Relaxed structures: Fm-3m Au(111) on C2/m NbSb2(001)

13 cells of Au(111) on 5 of NbSb2(001), with [13-4] along [100]; the film is strained by +0.7% and −2.1% in the plane and +1.0% along its normal. The learned potential PET-MAD placed the film on the substrate, for up to three pairs of terminations. DFT then relaxed up to 6 Å on each side of the interface, with the rest of the substrate held and the rest of the film rigid, and the same atoms of each slab alone.

The interface (Au65Nb20Sb40), relaxed in r2SCAN+rVV10:
125
Lattice="0 10.2621 0 -9.1446 5.131 0 0 0 38.4" pbc="T T F"
Sb -7.318 5.703 6.918
Sb -3.66 5.703 6.918
Sb -0.002 5.703 6.918
Sb -5.489 10.834 6.918
Sb -1.831 10.834 6.918
Sb -3.659 2.742 7.63
Sb -0.001 2.742 7.63
Sb -5.487 7.873 7.63
Sb -1.83 7.873 7.63
Sb -7.316 13.004 7.63
Nb -1.828 1.734 9.609
Nb -7.315 6.865 9.609
Nb -3.657 6.865 9.609
Nb 0.001 6.865 9.609
Nb -5.486 11.996 9.609
Sb -5.486 4.655 10.159
Sb -1.828 4.656 10.159
Sb -7.315 9.787 10.159
Sb -3.657 9.787 10.159
Sb 0 9.787 10.159
Sb -3.658 2.377 11.79
Sb 0 2.377 11.79
Sb -5.487 7.508 11.79
Sb -1.829 7.508 11.79
Sb -7.316 12.639 11.79
Nb -7.316 5.307 12.37
Nb -3.658 5.307 12.37
Nb 0 5.307 12.37
Nb -5.487 10.438 12.37
Nb -1.829 10.438 12.37
Sb -5.487 4.411 14.355
Sb -1.829 4.411 14.355
Sb -7.316 9.542 14.355
Sb -3.658 9.542 14.355
Sb 0 9.542 14.355
Sb -1.829 1.656 14.869
Sb -7.316 6.787 14.869
Sb -3.658 6.787 14.869
Sb 0 6.787 14.869
Sb -5.487 11.918 14.869
Nb -9.139 5.896 16.877
Nb -5.491 5.882 16.877
Nb -1.821 5.896 16.856
Nb -7.325 11.02 16.894
Nb -3.655 11.02 16.858
Sb -3.649 3.701 17.362
Sb -9.139 8.828 17.44
Sb -5.492 8.825 17.44
Sb -1.816 8.837 17.38
Sb -7.319 13.953 17.493
Sb -1.843 1.509 19.012
Sb -3.657 6.649 18.959
Sb -5.488 11.717 19.02
Sb -7.32 6.536 19.11
Sb -0.026 6.584 19.105
Nb -1.891 4.42 19.546
Nb -5.367 4.406 19.56
Nb -7.331 9.51 19.576
Nb -0.11 9.521 19.591
Nb -3.592 9.556 19.555
Au -3.513 4.124 21.744
Au -4.229 7.003 21.673
Au -2 8.916 21.705
Au -2.899 11.617 21.695
Au -5.647 12.56 21.692
Au -0.56 3.516 21.758
Au -1.457 6.191 21.781
Au -7.015 7.761 21.789
Au -5.072 9.707 21.819
Au -0.051 0.787 21.914
Au -8.353 13.421 21.887
Au -6.331 5.045 22.001
Au -7.761 10.688 21.991
Au -2.323 3.092 24.152
Au -3.068 5.851 24.18
Au -0.954 7.849 24.203
Au -3.723 8.613 24.171
Au -1.683 10.607 24.238
Au -4.46 11.373 24.167
Au -5.108 3.86 24.267
Au -7.998 4.723 24.316
Au -0.268 5.109 24.28
Au -5.842 6.677 24.252
Au -8.688 7.481 24.253
Au -6.571 9.42 24.289
Au -7.254 12.221 24.295
Au -1.156 1.97 26.623
Au -3.97 2.759 26.623
Au -1.859 4.733 26.623
Au -4.673 5.522 26.623
Au -7.487 6.311 26.623
Au -2.563 7.495 26.623
Au -5.377 8.285 26.623
Au -8.19 9.074 26.623
Au -0.453 9.469 26.623
Au -3.266 10.258 26.623
Au -6.08 11.048 26.623
Au -8.894 11.837 26.623
Au -6.783 13.81 26.623
Au -2.793 1.575 29.02
Au -0.683 3.548 29.02
Au -3.496 4.338 29.02
Au -6.31 5.127 29.02
Au -9.124 5.916 29.02
Au -1.386 6.311 29.02
Au -4.2 7.1 29.02
Au -7.013 7.89 29.02
Au -2.09 9.074 29.02
Au -4.903 9.863 29.02
Au -7.717 10.653 29.02
Au -5.607 12.626 29.02
Au -8.42 13.415 29.02
Au -2.319 3.16 31.477
Au -5.133 3.949 31.477
Au -7.947 4.739 31.477
Au -0.209 5.133 31.477
Au -3.023 5.923 31.477
Au -5.837 6.712 31.477
Au -8.65 7.502 31.477
Au -0.913 7.896 31.477
Au -3.726 8.686 31.477
Au -6.54 9.475 31.477
Au -1.616 10.659 31.477
Au -4.43 11.449 31.477
Au -7.243 12.238 31.477

The strained slab of Fm-3m Au(111) alone (Au65), relaxed in r2SCAN+rVV10:
65
Lattice="0 10.2621 0 -9.1446 5.131 0 0 0 23.04" pbc="T T F"
Au -0.019 0.686 6.713
Au -0.724 3.448 6.713
Au -3.537 4.238 6.712
Au -6.35 5.027 6.712
Au -1.427 6.211 6.713
Au -4.239 7.001 6.712
Au -7.054 7.79 6.713
Au -2.13 8.975 6.713
Au -4.944 9.764 6.713
Au -7.758 10.553 6.712
Au -2.834 11.737 6.713
Au -5.648 12.527 6.712
Au -8.461 13.316 6.713
Au -2.345 3.066 9.145
Au -5.158 3.855 9.145
Au -7.971 4.645 9.145
Au -0.234 5.04 9.145
Au -3.047 5.829 9.145
Au -5.861 6.618 9.145
Au -8.676 7.407 9.145
Au -0.937 7.803 9.145
Au -3.751 8.591 9.145
Au -6.566 9.38 9.145
Au -1.641 10.565 9.145
Au -4.455 11.354 9.145
Au -7.268 12.144 9.145
Au -1.158 1.914 11.524
Au -3.972 2.703 11.524
Au -1.862 4.677 11.524
Au -4.676 5.466 11.524
Au -7.489 6.256 11.524
Au -2.565 7.44 11.524
Au -5.379 8.229 11.524
Au -8.193 9.018 11.524
Au -0.455 9.413 11.524
Au -3.269 10.203 11.524
Au -6.082 10.992 11.524
Au -8.896 11.781 11.524
Au -6.786 13.755 11.524
Au -0.685 3.493 13.921
Au -3.499 4.282 13.921
Au -6.313 5.071 13.921
Au -9.126 5.861 13.921
Au -1.389 6.255 13.921
Au -4.202 7.045 13.921
Au -7.016 7.834 13.921
Au -2.092 9.018 13.921
Au -4.906 9.808 13.921
Au -7.72 10.597 13.921
Au -2.795 11.781 13.921
Au -5.609 12.57 13.921
Au -8.423 13.36 13.921
Au -2.322 3.104 16.378
Au -5.136 3.894 16.378
Au -7.949 4.683 16.378
Au -0.212 5.078 16.378
Au -3.025 5.867 16.378
Au -5.839 6.656 16.378
Au -8.653 7.446 16.378
Au -0.915 7.84 16.378
Au -3.729 8.63 16.378
Au -6.542 9.419 16.378
Au -1.619 10.603 16.378
Au -4.432 11.393 16.378
Au -7.246 12.182 16.378

The interface (Au65Nb20Sb40), relaxed in r2SCAN+rVV10:
125
Lattice="0 10.2621 0 -9.1446 5.131 0 0 0 40.32" pbc="T T F"
Sb -3.664 2.691 7.291
Sb -0.006 2.691 7.291
Sb -5.493 7.822 7.291
Sb -1.835 7.822 7.291
Sb -7.322 12.953 7.291
Nb -1.83 1.778 9.181
Nb -7.317 6.909 9.181
Nb -3.659 6.909 9.181
Nb -0.002 6.909 9.181
Nb -5.488 12.04 9.181
Sb -5.486 4.676 9.651
Sb -1.829 4.676 9.651
Sb -7.315 9.807 9.651
Sb -3.658 9.807 9.651
Sb 0 9.807 9.651
Sb -3.659 2.406 11.352
Sb -0.001 2.406 11.352
Sb -5.488 7.537 11.352
Sb -1.83 7.537 11.352
Sb -7.317 12.668 11.352
Nb -7.317 5.311 11.902
Nb -3.659 5.311 11.902
Nb -0.001 5.311 11.902
Nb -5.488 10.442 11.902
Nb -1.83 10.442 11.902
Sb -5.487 4.411 13.883
Sb -1.829 4.411 13.883
Sb -7.316 9.542 13.883
Sb -3.658 9.542 13.883
Sb 0 9.542 13.883
Sb -1.829 1.656 14.397
Sb -7.316 6.787 14.397
Sb -3.658 6.787 14.397
Sb 0 6.787 14.397
Sb -5.487 11.918 14.397
Nb -9.134 5.912 16.393
Nb -5.479 5.928 16.395
Nb -1.825 5.912 16.4
Nb -7.324 11.048 16.391
Nb -3.654 11.045 16.4
Sb -3.652 3.718 16.942
Sb -5.486 8.856 16.929
Sb -7.298 13.986 16.945
Sb -0.006 3.721 16.977
Sb -1.821 8.846 16.959
Sb -1.819 1.516 18.578
Sb -7.302 6.635 18.582
Sb -3.645 6.627 18.605
Sb -0.007 6.643 18.609
Sb -5.496 11.758 18.561
Nb -5.459 4.411 19.113
Nb -1.869 4.414 19.139
Nb -7.285 9.566 19.105
Nb -3.676 9.572 19.105
Nb -9.125 14.713 19.092
Sb -3.699 3.19 20.93
Sb -5.487 8.551 20.965
Sb -7.307 13.866 21.01
Sb -9.14 9.018 21.113
Sb -1.795 9.358 21.17
Au -1.332 0.894 23.243
Au -4.819 4.483 23.155
Au -5.548 7.135 23.227
Au -6.247 9.968 23.227
Au -9.067 10.734 23.244
Au -4.109 11.906 23.183
Au -2.054 3.686 23.276
Au -7.643 5.173 23.254
Au -2.738 6.412 23.262
Au -6.948 12.63 23.311
Au -8.367 7.852 23.358
Au -0.67 8.275 23.374
Au -3.491 9.152 23.382
Au -4.428 6.06 25.644
Au -5.804 11.586 25.644
Au -0.927 2.502 25.691
Au -3.728 3.322 25.665
Au -6.508 4.082 25.682
Au -1.601 5.271 25.698
Au -7.222 6.835 25.672
Au -5.139 8.822 25.697
Au -7.922 9.612 25.682
Au -0.186 10.012 25.69
Au -3.023 10.828 25.679
Au -8.631 12.364 25.695
Au -2.323 8.037 25.752
Au -2.536 2.193 28.069
Au -0.425 4.167 28.069
Au -3.239 4.956 28.069
Au -6.053 5.746 28.069
Au -8.867 6.535 28.069
Au -1.129 6.93 28.069
Au -3.943 7.719 28.069
Au -6.756 8.509 28.069
Au -1.832 9.693 28.069
Au -4.646 10.482 28.069
Au -7.46 11.271 28.069
Au -5.349 13.245 28.069
Au -8.163 14.034 28.069
Au -1.359 1.009 30.465
Au -2.062 3.772 30.465
Au -4.876 4.561 30.465
Au -7.69 5.351 30.465
Au -2.766 6.535 30.465
Au -5.58 7.324 30.465
Au -8.393 8.114 30.465
Au -0.656 8.508 30.465
Au -3.469 9.298 30.465
Au -6.283 10.087 30.465
Au -9.097 10.876 30.465
Au -4.173 12.06 30.465
Au -6.986 12.85 30.465
Au -0.886 2.594 32.922
Au -3.699 3.384 32.922
Au -6.513 4.173 32.922
Au -1.589 5.357 32.922
Au -4.403 6.146 32.922
Au -7.216 6.936 32.922
Au -2.292 8.12 32.922
Au -5.106 8.909 32.922
Au -7.92 9.699 32.922
Au -0.182 10.094 32.922
Au -2.996 10.883 32.922
Au -5.81 11.672 32.922
Au -8.623 12.462 32.922

The interface (Au65Nb20Sb40), relaxed in r2SCAN+rVV10:
125
Lattice="0 10.2621 0 -9.1446 5.131 0 0 0 38.4" pbc="T T F"
Nb -3.658 2.561 7.043
Nb 0 2.561 7.043
Nb -5.487 7.692 7.043
Nb -1.829 7.692 7.043
Nb -7.316 12.823 7.043
Sb -7.319 5.531 7.09
Sb -3.661 5.531 7.09
Sb -0.003 5.531 7.09
Sb -5.49 10.662 7.09
Sb -1.832 10.662 7.09
Sb -5.486 3.357 8.995
Sb -1.828 3.357 8.995
Sb -7.315 8.488 8.995
Sb -3.657 8.488 8.995
Sb 0.001 8.488 8.995
Nb 0 1.11 9.445
Nb -5.487 6.242 9.445
Nb -1.829 6.242 9.445
Nb -7.315 11.373 9.445
Nb -3.658 11.373 9.445
Sb -7.316 5.346 11.47
Sb -3.658 5.346 11.47
Sb 0 5.347 11.47
Sb -5.487 10.478 11.47
Sb -1.829 10.478 11.47
Sb -3.658 2.592 11.984
Sb 0 2.592 11.984
Sb -5.487 7.723 11.984
Sb -1.829 7.723 11.984
Sb -7.316 12.854 11.984
Nb -1.829 1.696 13.968
Nb -7.316 6.827 13.968
Nb -3.658 6.827 13.968
Nb 0 6.827 13.968
Nb -5.487 11.958 13.968
Sb -5.482 4.633 14.542
Sb -1.828 4.628 14.54
Sb -9.141 14.896 14.524
Sb -7.32 9.769 14.556
Sb -3.67 9.769 14.551
Sb -9.138 7.504 16.146
Sb -1.822 7.506 16.146
Sb -7.326 12.643 16.149
Sb -3.654 2.378 16.171
Sb -5.484 7.532 16.167
Nb -7.287 5.321 16.73
Nb -3.662 5.31 16.737
Nb -1.814 10.427 16.735
Nb -0.016 5.296 16.768
Nb -5.497 10.463 16.759
Sb -1.929 4.21 18.631
Sb -9.064 14.482 18.55
Sb -5.463 4.528 18.742
Sb -7.3 9.562 18.717
Sb -3.689 9.634 18.744
Sb -3.349 6.865 19.146
Sb -1.471 1.512 19.224
Sb -7.553 6.789 19.248
Sb -5.614 12.027 19.241
Sb -0.34 6.666 19.268
Au -2.429 3.954 21.546
Au -6.697 10.136 21.474
Au -5.278 4.647 21.555
Au -6.027 7.401 21.625
Au -3.874 9.426 21.571
Au -7.387 12.924 21.632
Au -8.082 5.398 21.678
Au -4.517 12.181 21.706
Au -1.756 1.122 21.825
Au -0.331 5.862 21.826
Au -3.247 6.665 21.808
Au -8.814 8.239 21.832
Au -1.063 8.644 21.795
Au -4.115 3.54 24.02
Au -5.526 9.048 23.977
Au -1.33 2.771 24.128
Au -6.899 4.283 24.052
Au -2.012 5.513 24.111
Au -4.844 6.273 24.103
Au -7.609 7.059 24.127
Au -2.74 8.284 24.107
Au -8.296 9.849 24.127
Au -0.576 10.259 24.138
Au -3.426 11.021 24.109
Au -6.21 11.787 24.06
Au -9.007 12.617 24.14
Au -0.108 1.62 26.478
Au -2.921 2.409 26.478
Au -0.811 4.383 26.478
Au -3.625 5.172 26.478
Au -6.439 5.962 26.478
Au -1.515 7.146 26.478
Au -4.328 7.935 26.478
Au -7.142 8.725 26.478
Au -2.218 9.909 26.478
Au -5.032 10.698 26.478
Au -7.846 11.488 26.478
Au -5.735 13.461 26.478
Au -8.549 14.25 26.478
Au -1.745 1.225 28.874
Au -2.448 3.988 28.874
Au -5.262 4.777 28.874
Au -8.076 5.567 28.874
Au -0.338 5.962 28.874
Au -3.152 6.751 28.874
Au -5.965 7.54 28.874
Au -8.779 8.33 28.874
Au -1.041 8.724 28.874
Au -3.855 9.514 28.874
Au -6.669 10.303 28.874
Au -4.559 12.277 28.874
Au -7.372 13.066 28.874
Au -1.271 2.81 31.331
Au -4.085 3.6 31.331
Au -6.899 4.389 31.331
Au -1.975 5.573 31.331
Au -4.788 6.363 31.331
Au -7.602 7.152 31.331
Au -2.678 8.336 31.331
Au -5.492 9.125 31.331
Au -8.306 9.915 31.331
Au -0.568 10.309 31.331
Au -3.381 11.099 31.331
Au -6.195 11.888 31.331
Au -9.009 12.678 31.331
